Relaxed surfaces of HCo6 (P-3m1)

Miller indices refer to the conventional cell with roughly a = 2.5 Å, c = 12.2 Å. A slab's termination, or an adsorbate's site, needn't be the most stable one. Unless it was free, the lattice is the bulk crystal's, which may come from another functional.

A (10-12) slab (60 Co and 10 H atoms, net moment 0.2 μB), relaxed in r2SCAN:
70
Lattice="2.5021 0 0 0 26.3711 0 0 0 24.2524" pbc="T T F"
H 0 26.362 7.125
Co 0 11.565 7.939
Co 1.251 0.837 8.015
Co 0 24.786 8.028
Co 1.251 5.156 8.137
Co 0 7.298 8.128
Co 1.251 9.452 8.085
Co 1.251 14.133 8.067
Co 0 16.235 8.117
Co 1.251 18.379 8.143
Co 1.251 22.674 8.125
Co 0 3.008 8.154
Co 0 20.524 8.151
H 1.251 12.495 8.897
H 1.251 25.67 9.042
Co 1.251 10.898 9.993
Co 0 13.361 10.037
Co 0 0.172 10.115
Co 1.251 2.277 10.081
Co 0 4.447 10.086
Co 1.251 6.589 10.078
Co 0 8.763 10.051
Co 1.251 15.485 10.062
Co 0 17.645 10.084
Co 1.251 19.791 10.098
Co 0 21.96 10.09
Co 1.251 24.082 10.052
H 0 11.767 11.056
H 0 24.952 11.131
Co 0 1.582 12.139
Co 1.251 3.733 12.124
Co 0 5.891 12.129
Co 1.251 8.042 12.113
Co 0 10.184 12.07
Co 1.251 12.628 12.12
Co 0 14.76 12.098
Co 1.251 16.923 12.118
Co 0 19.073 12.134
Co 0 23.368 12.132
Co 1.251 21.236 12.155
Co 1.251 25.812 12.182
H 1.251 11.044 13.122
H 1.251 24.229 13.196
Co 1.251 9.452 14.137
Co 1.251 0.862 14.201
Co 0 3.036 14.174
Co 1.251 5.178 14.166
Co 0 7.348 14.171
Co 0 11.914 14.2
Co 1.251 14.035 14.162
Co 0 16.205 14.154
Co 1.251 18.351 14.168
Co 0 20.511 14.19
Co 1.251 22.635 14.216
Co 0 25.098 14.259
H 0 10.326 15.211
H 0 23.5 15.355
Co 1.251 2.327 16.124
Co 0 4.469 16.115
Co 1.251 6.617 16.099
Co 0 13.322 16.127
Co 1.251 15.471 16.102
Co 0 17.617 16.109
Co 1.251 19.761 16.135
Co 0 0.172 16.168
Co 0 8.787 16.237
Co 1.251 11.21 16.225
Co 0 21.863 16.186
Co 1.251 24.43 16.313
H 1.251 9.633 17.128

A (0001) slab (24 Co and 4 H atoms), relaxed in r2SCAN:
28
Lattice="2.5021 0 0 0 4.3337 0 0 0 38.926" pbc="T T F"
H 0 4.329 7.234
Co 0 1.477 8.236
Co 1.251 3.63 8.192
Co 0 0.006 10.198
Co 1.251 2.181 10.178
Co 1.251 0.737 12.221
Co 0 2.901 12.229
Co 0 1.452 14.241
Co 1.251 3.621 14.244
Co 0 0.008 16.271
Co 1.251 2.173 16.268
Co 1.251 0.726 18.282
Co 0 2.892 18.284
H 1.251 2.168 19.464
H 0 4.333 19.462
Co 0 1.441 20.644
Co 1.251 3.609 20.642
Co 1.251 2.159 22.655
Co 0 4.328 22.658
Co 1.251 0.715 24.685
Co 0 2.88 24.682
Co 0 1.43 26.705
Co 1.251 3.599 26.697
Co 1.251 2.16 28.728
Co 0 4.319 28.748
Co 1.251 0.689 30.69
Co 0 2.871 30.734
H 1.251 2.171 31.692

A (10-11) slab (60 Co and 10 H atoms), relaxed in r2SCAN:
70
Lattice="2.5021 0 0 0 25.2803 0 0 0 24.3863" pbc="T T F"
Co 0 10.82 7.137
Co 1.251 23.46 7.137
Co 1.251 8.751 7.546
H 1.251 12.175 7.469
Co 0 21.391 7.546
H 0 24.815 7.469
Co 0 6.652 7.892
Co 1.251 19.292 7.892
Co 1.251 4.554 8.197
Co 0 17.194 8.197
Co 0 2.441 8.514
Co 1.251 15.081 8.514
Co 1.251 0.301 8.636
Co 0 12.941 8.636
Co 1.251 10.469 9.2
Co 0 23.11 9.2
Co 0 8.385 9.593
Co 1.251 21.025 9.593
Co 1.251 6.259 9.924
Co 0 18.899 9.924
H 0 11.527 9.998
H 1.251 24.167 9.998
Co 0 4.15 10.227
Co 1.251 16.79 10.227
Co 1.251 2.009 10.53
Co 0 14.649 10.53
Co 1.251 12.565 10.854
Co 0 25.205 10.854
Co 0 10.124 11.347
Co 1.251 22.764 11.347
Co 1.251 8.02 11.729
Co 0 20.66 11.729
Co 0 5.9 12.049
Co 1.251 18.54 12.049
H 1.251 11.154 12.193
H 0 23.794 12.193
Co 1.251 3.768 12.337
Co 0 16.409 12.337
Co 0 1.649 12.657
Co 1.251 14.289 12.657
Co 0 12.185 13.039
Co 1.251 24.825 13.039
Co 1.251 9.744 13.533
Co 0 22.384 13.533
Co 0 7.66 13.856
Co 1.251 20.3 13.856
Co 1.251 5.519 14.159
Co 0 18.159 14.159
H 0 10.782 14.389
H 1.251 23.422 14.389
Co 0 3.41 14.462
Co 1.251 16.05 14.462
Co 1.251 1.283 14.794
Co 0 13.924 14.794
Co 1.251 11.839 15.186
Co 0 24.479 15.186
Co 0 9.368 15.751
Co 1.251 22.008 15.751
Co 1.251 7.227 15.872
Co 0 19.867 15.872
Co 0 5.114 16.189
Co 1.251 17.755 16.189
Co 1.251 3.017 16.494
Co 0 15.657 16.494
Co 0 0.918 16.841
Co 1.251 13.558 16.841
H 1.251 10.133 16.918
H 0 22.774 16.918
Co 0 11.489 17.249
Co 1.251 24.129 17.249

A (10-12) slab (60 Co and 10 H atoms), relaxed in r2SCAN with the first 28 atoms held:
70
Lattice="2.5021 0 0 0 26.3711 0 0 0 23.2753" pbc="T T F"
H 0 10.337 10.126
H 0 23.522 10.126
Co 0 4.463 11.141
Co 1.251 6.611 11.124
Co 0 8.749 11.103
Co 0 17.648 11.141
Co 1.251 19.796 11.124
Co 0 21.935 11.103
Co 0 0.165 11.175
Co 1.251 2.313 11.158
Co 1.251 11.212 11.195
Co 0 13.351 11.175
Co 1.251 15.499 11.158
Co 1.251 24.398 11.195
H 1.251 9.625 12.172
H 1.251 22.81 12.172
Co 1.251 8.037 13.149
Co 1.251 21.223 13.149
Co 0 1.601 13.204
Co 1.251 3.75 13.187
Co 0 5.898 13.17
Co 0 10.5 13.242
Co 1.251 12.639 13.221
Co 0 14.787 13.204
Co 1.251 16.936 13.187
Co 0 19.084 13.17
Co 0 23.686 13.242
Co 1.251 25.824 13.221
Co 0 10.16 6.99
Co 0 23.346 6.99
Co 0 5.888 7.144
Co 1.251 8.048 7.115
Co 1.251 12.683 7.128
Co 0 19.074 7.144
Co 1.251 21.233 7.115
Co 1.251 25.868 7.128
Co 0 1.595 7.165
Co 1.251 3.743 7.157
Co 0 14.781 7.165
Co 1.251 16.929 7.157
H 1.251 11.065 7.976
H 1.251 24.25 7.976
Co 1.251 9.477 9.041
Co 1.251 22.663 9.041
Co 1.251 0.864 9.121
Co 0 3.023 9.109
Co 1.251 5.171 9.093
Co 0 7.343 9.072
Co 0 11.934 9.112
Co 1.251 14.05 9.121
Co 0 16.208 9.109
Co 1.251 18.356 9.093
Co 0 20.528 9.072
Co 0 25.12 9.112
H 0 8.896 14.232
H 0 22.082 14.232
Co 0 3.042 15.136
Co 1.251 5.188 15.112
Co 0 16.228 15.136
Co 1.251 18.374 15.112
Co 1.251 0.885 15.155
Co 0 7.35 15.246
Co 0 11.908 15.175
Co 1.251 14.07 15.155
Co 0 20.536 15.246
Co 0 25.093 15.175
Co 1.251 9.779 15.257
Co 1.251 22.965 15.257
H 1.251 8.194 16.144
H 1.251 21.379 16.144

A (20-23) slab (60 Co and 10 H atoms), relaxed in r2SCAN with the first 25 atoms held:
70
Lattice="2.5021 0 0 1.251 25.7404 0 0 0 24.4512" pbc="T T F"
Co 1.251 21.558 10.397
Co 2.502 19.418 10.585
Co 1.251 17.277 10.773
Co 2.502 15.137 10.961
Co 1.251 13.007 11.151
H 1.251 24.646 11.203
Co 2.502 10.544 11.255
Co 1.251 8.414 11.446
Co 2.502 6.274 11.634
Co 1.251 4.133 11.821
Co 2.502 1.993 12.009
Co 2.502 25.604 12.2
H 1.251 11.502 12.252
Co 1.251 23.141 12.303
Co 2.502 21.011 12.494
Co 1.251 18.871 12.682
Co 2.502 16.73 12.87
Co 1.251 14.59 13.057
Co 2.502 12.46 13.248
H 2.502 24.099 13.3
Co 1.251 9.997 13.352
Co 2.502 7.867 13.542
Co 1.251 5.727 13.73
Co 2.502 3.586 13.918
Co 1.251 1.446 14.106
H 0 0.002 7.114
Co 2.502 11.576 7.157
Co 1.251 9.493 7.365
Co 2.502 7.35 7.549
Co 1.251 5.218 7.721
H 1.251 12.853 7.762
Co 1.251 0.91 7.943
Co 2.502 3.08 7.913
Co 1.251 24.233 8.127
Co 2.502 22.123 8.383
Co 1.251 19.973 8.583
Co 2.502 17.83 8.772
Co 2.502 13.56 8.949
Co 1.251 15.698 8.963
H 2.502 25.195 9.079
Co 1.251 11.1 9.177
Co 2.502 8.967 9.362
Co 1.251 6.801 9.539
Co 2.502 4.664 9.723
Co 1.251 2.508 9.897
Co 2.502 0.414 10.087
H 2.502 12.067 10.135
Co 2.502 23.684 10.19
Co 1.251 25.053 14.311
H 2.502 10.937 14.369
Co 2.502 22.595 14.437
Co 1.251 20.486 14.597
Co 2.502 18.338 14.781
Co 1.251 16.198 14.964
Co 2.502 14.036 15.142
Co 1.251 11.906 15.325
Co 1.251 7.308 15.538
H 1.251 23.554 15.498
Co 2.502 9.442 15.555
Co 2.502 5.174 15.732
Co 1.251 3.04 15.919
Co 2.502 0.891 16.116
Co 2.502 24.535 16.411
Co 1.251 22.009 16.475
Co 2.502 19.917 16.606
H 1.251 10.134 16.751
Co 1.251 17.777 16.784
Co 2.502 15.646 16.958
Co 1.251 13.504 17.137
Co 2.502 11.415 17.343

A (20-23) slab (60 Co and 10 H atoms, net moment 0.4 μB), relaxed in r2SCAN:
70
Lattice="2.5021 0 0 1.251 25.7404 0 0 0 24.3154" pbc="T T F"
Co 2.502 4.559 7.172
Co 1.251 2.482 7.346
Co 2.502 0.404 7.455
H 2.502 12.073 7.483
Co 2.502 23.656 7.519
Co 1.251 21.57 7.817
Co 2.502 19.433 8.004
Co 1.251 17.302 8.154
Co 1.251 12.983 8.313
Co 2.502 15.162 8.31
H 1.251 24.633 8.441
Co 2.502 10.551 8.497
Co 1.251 8.441 8.752
Co 2.502 6.279 8.869
Co 1.251 4.117 9.152
Co 2.502 1.948 9.346
H 1.251 11.539 9.454
Co 2.502 25.587 9.506
Co 1.251 23.146 9.626
Co 2.502 21.026 9.83
Co 1.251 18.867 9.997
Co 2.502 16.734 10.146
Co 1.251 14.572 10.28
Co 2.502 12.476 10.456
Co 1.251 10.021 10.563
H 2.502 24.091 10.632
Co 2.502 7.902 10.778
Co 1.251 5.751 10.978
Co 2.502 3.59 11.236
Co 1.251 1.423 11.438
H 2.502 10.969 11.579
Co 1.251 25.043 11.632
Co 2.502 22.596 11.746
Co 1.251 20.468 11.935
Co 2.502 18.328 12.089
Co 1.251 16.179 12.227
Co 2.502 14.039 12.38
Co 1.251 11.911 12.569
Co 2.502 9.463 12.684
H 1.251 23.538 12.736
Co 1.251 7.343 12.878
Co 2.502 5.176 13.079
Co 1.251 3.015 13.337
Co 2.502 0.864 13.537
H 1.251 10.415 13.684
Co 2.502 24.485 13.752
Co 1.251 22.03 13.859
Co 2.502 19.934 14.035
Co 1.251 17.773 14.169
Co 2.502 15.64 14.318
Co 1.251 13.481 14.485
Co 2.502 11.361 14.69
Co 1.251 8.919 14.81
H 2.502 22.967 14.862
Co 2.502 6.818 14.97
Co 1.251 4.649 15.164
Co 2.502 2.487 15.446
Co 1.251 0.325 15.564
Co 1.251 23.956 15.818
H 2.502 9.874 15.875
Co 1.251 19.345 16.005
Co 2.502 21.524 16.003
Co 2.502 17.204 16.161
Co 1.251 15.074 16.312
Co 2.502 12.937 16.498
Co 1.251 10.85 16.797
H 1.251 22.434 16.832
Co 2.502 8.362 16.861
Co 1.251 6.284 16.97
Co 2.502 4.207 17.143

A (10-10) slab (60 Co and 10 H atoms, net moment 0.7 μB), relaxed in r2SCAN:
70
Lattice="2.5021 0 0 0 24.906 0 0 0 26.2988" pbc="T T F"
Co 0 23.729 7.243
H 1.251 0.209 7.364
Co 1.251 3.131 7.953
Co 1.251 21.77 7.974
Co 0 1.116 8.421
Co 0 7.16 8.622
Co 0 19.765 8.633
Co 1.251 5.166 9.202
Co 1.251 11.234 9.171
Co 1.251 17.747 9.248
H 0 12.614 9.347
Co 1.251 23.732 9.339
Co 0 9.239 9.83
Co 0 15.711 9.876
Co 0 3.144 9.978
H 0 24.887 9.98
Co 0 21.746 10.058
Co 1.251 13.612 10.327
Co 1.251 1.153 10.664
Co 1.251 7.225 10.653
Co 1.251 19.704 10.699
Co 0 5.197 11.348
Co 0 11.273 11.253
Co 0 17.673 11.315
Co 0 23.748 11.518
H 1.251 12.431 11.891
Co 1.251 15.611 11.927
Co 1.251 9.27 11.999
Co 1.251 3.178 12.124
H 1.251 0 12.197
Co 1.251 21.74 12.221
Co 0 13.61 12.569
Co 0 7.243 12.787
Co 0 19.706 12.846
Co 0 1.172 12.869
Co 1.251 11.281 13.43
Co 1.251 5.21 13.512
Co 1.251 17.653 13.453
Co 1.251 23.749 13.73
H 0 12.453 14.101
Co 0 15.619 14.078
Co 0 9.275 14.175
Co 0 3.183 14.3
H 0 0.022 14.408
Co 0 21.748 14.372
Co 1.251 13.611 14.781
Co 1.251 1.18 15.045
Co 1.251 7.256 14.951
Co 1.251 19.686 14.984
Co 0 5.228 15.646
Co 0 11.3 15.634
Co 0 17.655 15.6
Co 0 23.747 15.972
Co 1.251 15.613 16.241
Co 1.251 9.309 16.321
H 1.251 12.472 16.319
Co 1.251 21.648 16.423
Co 1.251 3.214 16.469
Co 0 13.627 16.96
H 1.251 24.745 16.952
Co 0 1.219 17.128
Co 0 7.287 17.097
Co 0 19.612 17.051
Co 1.251 5.293 17.676
Co 1.251 17.594 17.666
Co 1.251 11.337 17.878
Co 0 9.322 18.345
Co 0 15.589 18.325
H 0 12.244 18.935
Co 1.251 13.63 19.056

A (20-21) slab (60 Co and 10 H atoms, net moment 0.3 μB), relaxed in r2SCAN with the first 28 atoms held:
70
Lattice="2.5021 0 0 1.251 25.0001 0 0 0 25.3775" pbc="T T F"
Co 1.251 0.736 10.812
Co 2.502 8.851 10.793
Co 1.251 17.288 10.802
H 2.502 12.031 11.07
Co 1.251 6.773 11.337
Co 2.502 15.21 11.346
Co 1.251 23.325 11.327
Co 2.502 4.694 11.881
Co 1.251 13.142 11.891
Co 2.502 21.257 11.872
H 2.502 24.437 12.149
Co 1.251 2.616 12.426
Co 2.502 10.731 12.407
Co 1.251 19.179 12.417
Co 2.502 0.548 12.971
Co 1.251 8.663 12.952
Co 2.502 17.1 12.961
H 1.251 11.843 13.228
Co 2.502 6.585 13.496
Co 1.251 15.022 13.505
Co 2.502 23.138 13.486
Co 1.251 4.506 14.04
Co 1.251 21.07 14.031
Co 2.502 12.954 14.05
H 1.251 24.249 14.308
Co 2.502 2.428 14.584
Co 1.251 10.544 14.565
Co 2.502 18.992 14.575
Co 1.251 23.647 7.11
Co 1.251 7.072 7.197
H 1.251 0.008 7.485
Co 2.502 5.051 7.694
Co 2.502 21.631 7.668
Co 1.251 2.984 8.214
Co 2.502 11.062 8.192
Co 1.251 19.557 8.206
Co 2.502 0.889 8.546
Co 1.251 9.021 8.632
H 1.251 12.407 8.599
Co 2.502 17.49 8.734
Co 2.502 6.936 9.22
Co 2.502 23.52 9.184
Co 1.251 15.423 9.286
Co 2.502 13.32 9.635
Co 1.251 4.859 9.746
Co 1.251 21.454 9.726
H 1.251 24.63 9.967
Co 2.502 2.768 10.264
Co 1.251 10.941 10.261
Co 2.502 19.357 10.261
Co 1.251 0.352 15.112
Co 2.502 8.49 15.085
Co 1.251 16.923 15.116
H 2.502 11.66 15.41
Co 1.251 6.394 15.668
Co 2.502 14.827 15.653
Co 1.251 22.965 15.745
Co 2.502 4.314 16.104
Co 2.502 20.859 16.091
Co 1.251 12.76 16.194
Co 1.251 2.232 16.639
Co 1.251 18.793 16.643
Co 2.502 10.396 16.808
H 2.502 23.847 16.801
Co 1.251 8.337 17.096
Co 2.502 0.21 17.182
Co 2.502 16.724 17.171
Co 1.251 14.65 17.714
H 1.251 11.269 17.872
Co 2.502 12.634 18.263

A (20-21) slab (60 Co and 10 H atoms), relaxed in r2SCAN with the first 28 atoms held:
70
Lattice="2.5021 0 0 1.251 25.0001 0 0 0 24.5558" pbc="T T F"
H 1.251 24.625 10.248
Co 2.502 2.804 10.525
Co 1.251 10.919 10.506
Co 2.502 19.367 10.516
Co 1.251 0.736 11.07
Co 2.502 8.851 11.051
Co 1.251 17.288 11.06
H 2.502 12.031 11.327
Co 1.251 6.773 11.595
Co 2.502 15.21 11.604
Co 1.251 23.325 11.585
Co 2.502 4.694 12.139
Co 1.251 13.142 12.149
Co 2.502 21.257 12.13
H 2.502 24.437 12.407
Co 1.251 2.616 12.683
Co 2.502 10.731 12.664
Co 1.251 19.179 12.674
Co 2.502 0.548 13.228
Co 1.251 8.663 13.209
Co 2.502 17.1 13.218
H 1.251 11.843 13.486
Co 2.502 23.138 13.744
Co 2.502 6.585 13.754
Co 1.251 15.022 13.763
Co 1.251 4.506 14.298
Co 2.502 12.954 14.308
Co 1.251 21.07 14.289
H 2.502 12.436 7.116
Co 1.251 7.095 7.446
Co 1.251 23.644 7.37
Co 2.502 15.507 7.461
H 1.251 0.003 7.775
Co 1.251 13.443 7.812
Co 2.502 21.633 7.923
Co 2.502 5.069 7.95
Co 2.502 11.099 8.363
Co 1.251 3.001 8.474
Co 1.251 19.557 8.459
Co 2.502 0.903 8.813
Co 1.251 9.057 8.865
Co 2.502 17.467 8.882
H 1.251 12.196 9.149
Co 2.502 23.532 9.439
Co 2.502 6.964 9.465
Co 1.251 15.379 9.472
Co 1.251 4.885 10
Co 2.502 13.333 9.986
Co 1.251 21.461 9.982
H 1.251 24.234 14.587
Co 2.502 2.41 14.833
Co 1.251 10.558 14.846
Co 2.502 18.991 14.813
Co 2.502 8.473 15.335
Co 1.251 16.916 15.343
Co 1.251 0.341 15.374
H 2.502 11.708 15.716
Co 1.251 6.397 15.926
Co 2.502 14.828 15.946
Co 1.251 22.968 16.005
Co 2.502 20.873 16.34
Co 2.502 4.307 16.356
Co 1.251 12.799 16.478
Co 1.251 2.23 16.893
Co 2.502 10.362 16.94
Co 1.251 18.807 16.865
H 2.502 23.852 17.058
Co 2.502 0.214 17.444
Co 1.251 8.371 17.372
Co 2.502 16.785 17.367

A (02-21) slab (60 Co and 10 H atoms, net moment 0.4 μB), relaxed in r2SCAN with the first 28 atoms held:
70
Lattice="2.5021 0 0 -1.251 25.0001 0 0 0 25.3388" pbc="T T F"
Co 0 11.733 10.618
Co 1.251 1.612 10.773
Co 1.251 16.149 10.959
Co 0 5.696 11.143
H 1.251 12.97 11.235
Co 0 20.244 11.327
Co 1.251 9.79 11.512
Co 1.251 24.327 11.697
Co 0 14.206 11.853
Co 1.251 3.743 12.038
Co 1.251 18.29 12.222
H 1.251 0.563 12.315
Co 0 7.837 12.407
Co 0 22.384 12.591
Co 1.251 11.921 12.776
Co 0 1.8 12.932
Co 0 16.337 13.117
Co 1.251 5.883 13.302
H 0 13.157 13.394
Co 1.251 20.431 13.486
Co 0 9.978 13.671
Co 0 24.515 13.856
Co 1.251 14.394 14.011
Co 0 3.931 14.197
Co 0 18.477 14.381
H 0 0.751 14.473
Co 1.251 8.025 14.565
Co 1.251 22.572 14.75
Co 0 19.836 7.193
Co 1.251 23.94 7.482
H 1.251 0.329 7.643
Co 1.251 3.361 7.901
Co 1.251 17.933 8.032
Co 0 7.442 8.273
Co 0 22.004 8.269
Co 0 1.387 8.536
Co 1.251 11.539 8.553
H 0 12.922 8.706
Co 0 15.987 8.904
Co 1.251 5.495 9
Co 1.251 20.058 9.209
Co 0 9.602 9.342
Co 0 24.169 9.543
Co 1.251 13.984 9.599
Co 0 3.537 9.913
H 0 0.359 10.137
Co 0 18.104 10.085
Co 1.251 7.66 10.289
Co 1.251 22.221 10.429
Co 0 12.13 14.981
Co 1.251 1.965 15.079
Co 1.251 16.512 15.27
Co 0 6.06 15.42
H 1.251 13.366 15.593
Co 0 20.61 15.665
Co 1.251 10.189 15.796
Co 1.251 24.736 16.096
Co 0 14.58 16.161
Co 1.251 4.113 16.362
Co 1.251 18.637 16.446
Co 0 8.229 16.709
Co 0 22.765 16.753
H 1.251 0.789 16.998
Co 0 2.175 17.143
Co 1.251 12.358 17.207
Co 0 16.686 17.332
Co 1.251 6.279 17.433
Co 0 10.371 17.805
H 0 13.384 18.136
Co 1.251 14.788 18.228

A (01-11) slab (60 Co and 10 H atoms), relaxed in r2SCAN:
70
Lattice="2.5021 0 0 0 25.2803 0 0 0 23.6532" pbc="T T F"
H 0 0.113 7.132
H 1.251 12.753 7.132
Co 0 3.153 7.179
Co 1.251 7.26 7.226
Co 0 11.358 7.151
Co 1.251 15.793 7.179
Co 0 19.901 7.226
Co 1.251 23.998 7.151
Co 1.251 1.229 7.951
Co 0 13.869 7.951
Co 0 5.374 8.094
Co 1.251 9.502 8.107
Co 1.251 18.014 8.094
Co 0 22.142 8.107
Co 1.251 3.497 9.169
Co 0 7.648 9.218
Co 1.251 11.748 9.196
Co 0 16.137 9.169
Co 1.251 20.288 9.218
Co 0 24.388 9.196
H 1.251 0.34 9.66
H 0 12.98 9.66
Co 0 1.631 10.146
Co 1.251 14.271 10.146
Co 1.251 5.75 10.205
Co 0 9.888 10.24
Co 0 18.39 10.205
Co 1.251 22.528 10.24
Co 0 3.879 11.274
Co 1.251 8.01 11.318
Co 0 12.112 11.342
Co 1.251 16.519 11.274
Co 0 20.65 11.318
Co 1.251 24.752 11.342
H 0 0.743 11.827
H 1.251 13.383 11.827
Co 1.251 2.014 12.311
Co 0 6.116 12.335
Co 0 14.655 12.311
Co 1.251 18.756 12.335
Co 1.251 10.247 12.38
Co 0 22.887 12.38
Co 1.251 4.238 13.413
Co 0 8.376 13.448
Co 0 16.879 13.413
Co 1.251 21.016 13.448
Co 1.251 12.495 13.508
Co 0 25.135 13.508
H 1.251 1.146 13.993
H 0 13.786 13.993
Co 1.251 6.478 14.435
Co 0 19.118 14.435
Co 0 2.378 14.457
Co 0 10.629 14.484
Co 1.251 15.019 14.457
Co 1.251 23.27 14.484
Co 0 4.624 15.546
Co 1.251 17.264 15.546
Co 1.251 8.752 15.56
Co 0 21.392 15.56
Co 1.251 0.257 15.702
Co 0 12.897 15.702
Co 0 6.865 16.427
Co 1.251 19.506 16.427
H 0 1.373 16.521
Co 1.251 2.768 16.502
Co 1.251 10.973 16.474
H 1.251 14.013 16.521
Co 0 15.408 16.502
Co 0 23.613 16.474

A (02-23) slab (60 Co and 10 H atoms, net moment 0.1 μB), relaxed in r2SCAN:
70
Lattice="2.5021 0 0 -1.251 25.7404 0 0 0 24.2574" pbc="T T F"
H 1.251 0.7 6.956
Co 1.251 25.04 7.149
Co 0 10.016 7.37
Co 0 20.932 7.533
Co 1.251 5.941 7.685
Co 0 1.796 7.814
Co 1.251 16.814 7.793
Co 0 12.377 8.04
H 1.251 13.77 7.977
Co 0 23.239 8.239
Co 1.251 8.239 8.403
Co 1.251 19.108 8.529
Co 0 4.126 8.693
Co 0 14.946 8.701
Co 0 25.527 9.183
Co 1.251 10.634 9.303
Co 1.251 21.469 9.488
H 0 1.063 9.568
Co 0 6.492 9.641
Co 0 17.319 9.744
Co 1.251 2.381 9.903
Co 1.251 12.922 10.119
Co 1.251 23.769 10.345
Co 0 8.833 10.478
H 0 14.198 10.46
Co 0 19.649 10.603
Co 1.251 4.691 10.775
Co 1.251 15.527 10.85
Co 0 0.338 11.283
Co 0 11.175 11.382
Co 0 21.987 11.557
H 1.251 1.652 11.656
Co 1.251 7.048 11.691
Co 1.251 17.866 11.809
Co 0 2.951 12.021
Co 0 13.476 12.236
Co 0 24.301 12.448
Co 1.251 9.38 12.566
H 1.251 14.775 12.602
Co 1.251 20.181 12.701
Co 0 5.252 12.876
Co 0 16.089 12.974
Co 1.251 0.9 13.407
Co 1.251 11.736 13.482
Co 1.251 22.519 13.654
H 0 2.229 13.797
Co 0 7.594 13.779
Co 0 18.398 13.912
Co 1.251 3.506 14.138
Co 1.251 14.046 14.354
Co 1.251 24.849 14.513
Co 0 9.935 14.616
H 0 15.364 14.689
Co 0 20.699 14.769
Co 1.251 5.793 14.954
Co 1.251 16.641 15.074
Co 0 1.481 15.557
Co 0 12.301 15.565
Co 0 23.06 15.728
Co 1.251 8.188 15.854
Co 1.251 18.929 16.018
Co 0 4.05 16.218
H 1.251 2.657 16.281
Co 0 14.631 16.443
Co 0 25.354 16.465
Co 1.251 10.486 16.572
Co 1.251 21.236 16.724
Co 0 6.411 16.888
Co 0 17.128 17.109
H 1.251 15.727 17.301

A (01-12) slab (60 Co and 10 H atoms), relaxed in r2SCAN:
70
Lattice="2.5021 0 0 0 26.3711 0 0 0 24.2011" pbc="T T F"
Co 0 8.766 7.236
Co 0 21.952 7.236
H 1.251 12.581 7.516
H 1.251 25.767 7.516
Co 0 11.175 7.733
Co 0 24.361 7.733
Co 1.251 4.709 7.837
Co 1.251 17.894 7.837
Co 0 0.551 8.27
Co 0 13.736 8.27
Co 1.251 7.06 8.383
Co 1.251 20.245 8.383
Co 0 2.957 8.957
Co 0 16.143 8.957
Co 1.251 9.517 9.119
Co 1.251 22.703 9.119
Co 0 5.405 9.741
Co 0 18.591 9.741
Co 1.251 11.84 9.788
Co 1.251 25.026 9.788
H 0 13.151 10.068
H 0 26.337 10.068
Co 1.251 1.31 10.295
Co 1.251 14.495 10.295
Co 0 7.803 10.411
Co 0 20.989 10.411
Co 1.251 3.686 10.99
Co 1.251 16.872 10.99
Co 0 10.201 11.16
Co 0 23.387 11.16
Co 1.251 6.113 11.743
Co 1.251 19.298 11.743
Co 0 12.565 11.846
Co 0 25.75 11.846
H 1.251 0.712 12.101
H 1.251 13.898 12.101
Co 0 2.045 12.355
Co 0 15.231 12.355
Co 1.251 8.497 12.458
Co 1.251 21.683 12.458
Co 0 4.409 13.041
Co 0 17.594 13.041
Co 1.251 10.923 13.212
Co 1.251 24.109 13.212
Co 0 6.806 13.79
Co 0 19.992 13.79
Co 1.251 0.115 13.906
Co 1.251 13.3 13.906
H 0 1.459 14.133
H 0 14.644 14.133
Co 1.251 2.77 14.413
Co 1.251 15.955 14.413
Co 0 9.205 14.46
Co 0 22.39 14.46
Co 1.251 5.093 15.082
Co 1.251 18.278 15.082
Co 0 11.653 15.244
Co 0 24.838 15.244
Co 1.251 7.55 15.818
Co 1.251 20.736 15.818
Co 0 0.874 15.931
Co 0 14.059 15.931
Co 1.251 9.901 16.364
Co 1.251 23.087 16.364
Co 0 3.434 16.469
Co 0 16.62 16.469
H 1.251 2.029 16.686
H 1.251 15.214 16.686
Co 0 5.844 16.965
Co 0 19.029 16.965

A (20-21) slab (60 Co and 10 H atoms, net moment 0.5 μB), relaxed in r2SCAN:
70
Lattice="2.5021 0 0 1.251 25.0001 0 0 0 24.2873" pbc="T T F"
Co 1.21 1.062 7.127
Co 2.502 9.117 7.166
Co 1.251 17.61 7.187
H 2.503 12.513 7.306
Co 1.253 23.628 7.556
Co 1.252 7.128 7.703
Co 2.503 15.596 7.686
Co 1.252 13.481 8.033
Co 2.502 5.069 8.196
Co 2.503 21.639 8.191
H 2.531 24.695 8.329
Co 2.503 11.131 8.508
Co 1.25 2.998 8.606
Co 1.252 19.548 8.627
Co 2.481 0.913 9.171
Co 1.251 9.063 9.193
Co 2.503 17.477 9.217
H 1.252 12.208 9.362
Co 1.251 15.37 9.724
Co 2.506 23.513 9.714
Co 2.502 6.957 9.758
Co 2.503 13.328 10.216
Co 1.251 4.874 10.252
Co 1.252 21.466 10.267
H 1.249 24.623 10.547
Co 1.253 10.942 10.736
Co 2.502 2.791 10.754
Co 2.503 19.383 10.781
Co 1.251 17.294 11.349
Co 1.247 0.732 11.356
Co 2.502 8.868 11.354
H 2.505 12.029 11.562
Co 1.251 6.778 11.9
Co 2.502 15.204 11.87
Co 1.251 23.33 11.893
Co 2.502 4.69 12.388
Co 1.251 13.137 12.394
Co 2.502 21.264 12.417
H 2.5 24.438 12.726
Co 1.251 2.599 12.933
Co 2.506 10.735 12.932
Co 1.251 19.173 12.938
Co 1.251 8.676 13.533
Co 2.501 17.084 13.506
Co 2.5 0.525 13.551
H 1.254 11.845 13.74
Co 2.502 6.593 14.035
Co 1.25 15.001 14.021
Co 2.501 23.139 14.071
Co 1.252 4.511 14.529
Co 2.498 12.954 14.573
Co 1.251 21.098 14.563
H 1.25 24.26 14.925
Co 2.502 2.404 15.094
Co 1.272 10.555 15.116
Co 2.502 18.99 15.07
Co 2.503 8.469 15.681
Co 1.25 16.919 15.661
Co 1.25 0.336 15.78
H 2.473 11.772 15.958
Co 1.251 6.398 16.092
Co 2.501 14.828 16.097
Co 1.25 22.986 16.254
Co 2.501 4.339 16.584
Co 2.502 20.871 16.601
Co 1.249 12.839 16.731
H 2.501 23.954 16.982
Co 1.251 2.351 17.121
Co 1.251 18.857 17.101
Co 2.543 10.405 17.161
